Relaxed structures: Pnma PtGe(001) on P63/mmc V2AlC(0001)

4 cells of PtGe(001) on 12 of V2AlC(0001), with [100] along [11-20]; the film is strained by +0.8% and +0.1% in the plane and −0.4% along its normal. The learned potential PET-MAD placed the film on the substrate, for up to three pairs of terminations. DFT then relaxed up to 6 Å on each side of the interface, with the rest of the substrate held and the rest of the film rigid, and the same atoms of each slab alone.

The interface (24 Al, 24 C, 32 Ge, 32 Pt and 48 V atoms), relaxed in r2SCAN+rVV10:
160
Lattice="-5.7595 0 0 0 -14.9635 0 0 0 38.4" pbc="T T F"
Al -5.758 -13.297 7.317
Al -2.878 -13.297 7.317
Al -4.318 -10.803 7.317
Al -1.438 -10.803 7.317
Al -5.758 -8.309 7.317
Al -2.878 -8.309 7.317
Al -4.318 -5.815 7.317
Al -1.438 -5.815 7.317
Al -5.758 -3.321 7.317
Al -2.878 -3.321 7.317
Al -4.318 -0.827 7.317
Al -1.438 -0.827 7.317
V -4.319 -14.13 9.522
V -1.439 -14.13 9.522
V -5.759 -11.636 9.522
V -2.879 -11.636 9.522
V -4.319 -9.143 9.522
V -1.439 -9.143 9.522
V -5.759 -6.649 9.522
V -2.879 -6.649 9.522
V -4.319 -4.155 9.522
V -1.439 -4.155 9.522
V -5.759 -1.661 9.522
V -2.879 -1.661 9.522
C -2.88 -14.96 10.645
C 0 -14.96 10.645
C -4.319 -12.466 10.645
C -1.44 -12.466 10.645
C -2.88 -9.972 10.645
C 0 -9.972 10.645
C -4.319 -7.478 10.645
C -1.44 -7.478 10.645
C -2.88 -4.984 10.645
C 0 -4.984 10.645
C -4.319 -2.49 10.645
C -1.44 -2.49 10.645
V -2.879 -13.298 11.777
V 0 -13.298 11.777
V -4.319 -10.804 11.777
V -1.44 -10.804 11.777
V -2.879 -8.31 11.777
V 0 -8.31 11.777
V -4.319 -5.816 11.777
V -1.44 -5.816 11.777
V -2.879 -3.323 11.777
V 0 -3.323 11.777
V -4.319 -0.829 11.777
V -1.44 -0.829 11.777
Al -4.32 -14.132 13.926
Al -1.44 -14.132 13.926
Al -2.88 -11.638 13.926
Al 0 -11.638 13.926
Al -4.32 -9.144 13.926
Al -1.44 -9.144 13.926
Al -2.88 -6.651 13.926
Al 0 -6.651 13.926
Al -4.32 -4.157 13.926
Al -1.44 -4.157 13.926
Al -2.88 -1.663 13.926
Al 0 -1.663 13.926
V -5.732 -13.268 16.082
V -2.866 -13.298 16.074
V -4.31 -10.806 16.088
V -1.437 -10.811 16.08
V -2.904 -8.326 16.084
V -0.006 -8.325 16.052
V -4.308 -5.825 16.064
V -1.478 -5.807 16.073
V -2.878 -3.318 16.116
V -0.022 -3.311 16.084
V -4.304 -0.839 16.091
V -1.431 -0.845 16.095
C -5.727 -14.914 17.194
C -1.404 -12.471 17.206
C -4.298 -12.436 17.224
C -0.01 -9.968 17.182
C -4.324 -7.492 17.214
C -1.494 -7.492 17.154
C -2.878 -5.001 17.232
C -0.029 -4.993 17.152
C -4.32 -2.484 17.228
C -2.873 -0.028 17.196
C -2.877 -9.988 17.253
C -1.443 -2.518 17.274
V -0.047 -6.674 18.171
V -4.356 -4.184 18.245
V -4.25 -14.094 18.287
V -1.435 -14.15 18.253
V -2.823 -11.664 18.307
V -4.335 -9.17 18.308
V -1.44 -9.095 18.291
V -0.002 -1.609 18.274
V -0.006 -11.601 18.389
V -2.891 -6.667 18.412
V -1.441 -4.197 18.393
V -2.871 -1.646 18.397
Ge -5.753 -13.543 20.218
Ge -5.735 -9.721 20.325
Ge -4.96 -5.856 20.267
Ge -5.467 -2.822 20.306
Pt -1.152 -7.432 20.449
Pt -3.193 -4.179 20.513
Pt -3.886 -11.848 20.58
Pt -1.366 -0.669 20.553
Pt -4.18 -0.583 20.692
Pt -3.838 -8.134 20.817
Pt -1.002 -11.655 21.453
Pt -0.746 -4.499 21.681
Ge -2.702 -13.719 21.78
Ge -2.82 -10.015 22.018
Ge -2.671 -2.303 21.977
Ge -2.695 -6.198 22.051
Ge -5.08 -0.585 23.042
Ge -4.911 -11.827 23.09
Ge -5.042 -8.1 23.079
Ge -4.687 -4.339 23.184
Pt -1.046 -13.655 23.719
Pt -0.987 -9.972 23.793
Pt -0.926 -6.301 23.836
Pt -0.972 -2.395 23.788
Pt -3.916 -13.73 24.406
Pt -3.869 -9.94 24.441
Pt -3.856 -2.399 24.438
Pt -3.819 -6.258 24.474
Ge -2.107 -11.838 25.077
Ge -2.064 -8.122 25.083
Ge -2.045 -4.337 25.074
Ge -2.073 -0.551 25.055
Ge -5.647 -13.711 26.164
Ge -5.647 -9.97 26.164
Ge -5.647 -6.229 26.164
Ge -5.647 -2.488 26.164
Pt -3.863 -11.817 26.808
Pt -3.863 -8.076 26.808
Pt -3.863 -4.335 26.808
Pt -3.863 -0.594 26.808
Pt -0.979 -11.841 27.457
Pt -0.979 -8.1 27.457
Pt -0.979 -4.359 27.457
Pt -0.979 -0.618 27.457
Ge -2.731 -13.696 28.086
Ge -2.731 -9.956 28.086
Ge -2.731 -6.215 28.086
Ge -2.731 -2.474 28.086
Ge -4.996 -11.842 29.269
Ge -4.996 -8.101 29.269
Ge -4.996 -4.36 29.269
Ge -4.996 -0.619 29.269
Pt -0.957 -13.708 29.85
Pt -0.957 -9.967 29.85
Pt -0.957 -6.226 29.85
Pt -0.957 -2.486 29.85
Pt -3.772 -13.714 30.351
Pt -3.772 -9.973 30.351
Pt -3.772 -6.232 30.351
Pt -3.772 -2.491 30.351
Ge -2.117 -11.84 31.085
Ge -2.117 -8.099 31.085
Ge -2.117 -4.359 31.085
Ge -2.117 -0.618 31.085

The strained slab of Pnma PtGe(001) alone (32 Ge and 32 Pt atoms), relaxed in r2SCAN+rVV10:
64
Lattice="-5.7595 0 0 0 -14.9635 0 0 0 25.6" pbc="T T F"
Ge -5.578 -9.991 7.157
Ge -5.578 -2.509 7.157
Ge -5.031 -13.73 7.266
Ge -5.031 -6.249 7.266
Pt -3.848 -11.543 8.226
Pt -3.848 -8.438 8.226
Pt -3.848 -4.061 8.226
Pt -3.847 -0.956 8.226
Pt -0.863 -12.213 8.54
Pt -0.863 -7.77 8.536
Pt -0.863 -4.731 8.54
Pt -0.863 -0.288 8.536
Ge -2.035 -9.991 8.79
Ge -2.035 -2.509 8.789
Ge -2.803 -13.732 9.155
Ge -2.803 -6.25 9.154
Ge -4.981 -11.82 10.398
Ge -4.983 -8.159 10.397
Ge -4.981 -4.339 10.398
Ge -4.983 -0.677 10.397
Pt -0.95 -13.736 11.061
Pt -1.009 -9.995 11.068
Pt -0.95 -6.254 11.061
Pt -1.009 -2.514 11.068
Pt -3.854 -13.727 11.636
Pt -3.854 -6.245 11.636
Pt -3.89 -9.985 11.72
Pt -3.89 -2.503 11.72
Ge -2.101 -11.868 12.306
Ge -2.1 -8.117 12.305
Ge -2.101 -4.386 12.306
Ge -2.1 -0.635 12.305
Ge -5.644 -13.742 13.419
Ge -5.644 -10.001 13.419
Ge -5.644 -6.26 13.419
Ge -5.644 -2.519 13.419
Pt -3.86 -11.848 14.064
Pt -3.86 -8.107 14.064
Pt -3.86 -4.366 14.064
Pt -3.86 -0.625 14.064
Pt -0.976 -11.872 14.713
Pt -0.976 -8.131 14.713
Pt -0.976 -4.39 14.713
Pt -0.976 -0.649 14.713
Ge -2.728 -13.727 15.342
Ge -2.728 -9.986 15.342
Ge -2.728 -6.246 15.342
Ge -2.728 -2.505 15.342
Ge -4.993 -11.873 16.524
Ge -4.993 -8.132 16.524
Ge -4.993 -4.391 16.524
Ge -4.993 -0.65 16.524
Pt -0.954 -13.739 17.106
Pt -0.954 -9.998 17.106
Pt -0.954 -6.257 17.106
Pt -0.954 -2.517 17.106
Pt -3.769 -13.745 17.607
Pt -3.769 -10.004 17.607
Pt -3.769 -6.263 17.607
Pt -3.769 -2.522 17.607
Ge -2.114 -11.871 18.341
Ge -2.114 -8.13 18.341
Ge -2.114 -4.39 18.341
Ge -2.114 -0.649 18.341
